Relaxed crystal structures

SnTa2O6 (C2/c), relaxed in HSE06:
{"group": "C2/c", "cell": {"a": 17.275, "b": 4.868, "c": 5.567, "beta": 91.58}, "sites": [["Sn", "4e", 0, 0.2272, 0.25], ["Ta", "8f", 0.1701, 0.2443, 0.662], ["O", "8f", 0.0735, 0.0805, 0.5956], ["O", "8f", 0.1445, 0.4626, 0.9234], ["O", "8f", 0.219, 0.0596, 0.3533]]}

GeNb2O6 (C2/c), relaxed in HSE06:
{"group": "C2/c", "cell": {"a": 16.769, "b": 4.873, "c": 5.558, "beta": 90.84}, "sites": [["Ge", "4e", 0, 0.1822, 0.25], ["Nb", "8f", 0.1686, 0.2441, 0.6775], ["O", "8f", 0.0692, 0.0817, 0.6018], ["O", "8f", 0.1424, 0.4601, 0.9292], ["O", "8f", 0.2184, 0.0599, 0.3515]]}

GeTa2O6 (C2/c), relaxed in HSE06:
{"group": "C2/c", "cell": {"a": 16.866, "b": 4.864, "c": 5.539, "beta": 90.73}, "sites": [["Ge", "4e", 0, 0.1847, 0.25], ["Ta", "8f", 0.1684, 0.2468, 0.6656], ["O", "8f", 0.069, 0.0803, 0.6034], ["O", "8f", 0.1426, 0.4591, 0.9315], ["O", "8f", 0.2181, 0.0619, 0.3525]]}

SrNb2O6 (C2/c), relaxed in HSE06:
{"group": "C2/c", "cell": {"a": 16.321, "b": 5.018, "c": 5.666, "beta": 89.89}, "sites": [["Sr", "4e", 0, 0.2743, 0.25], ["Nb", "8f", 0.1691, 0.245, 0.696], ["O", "8f", 0.0737, 0.1052, 0.6037], ["O", "8f", 0.1304, 0.4534, 0.9415], ["O", "8f", 0.221, 0.049, 0.3657]]}
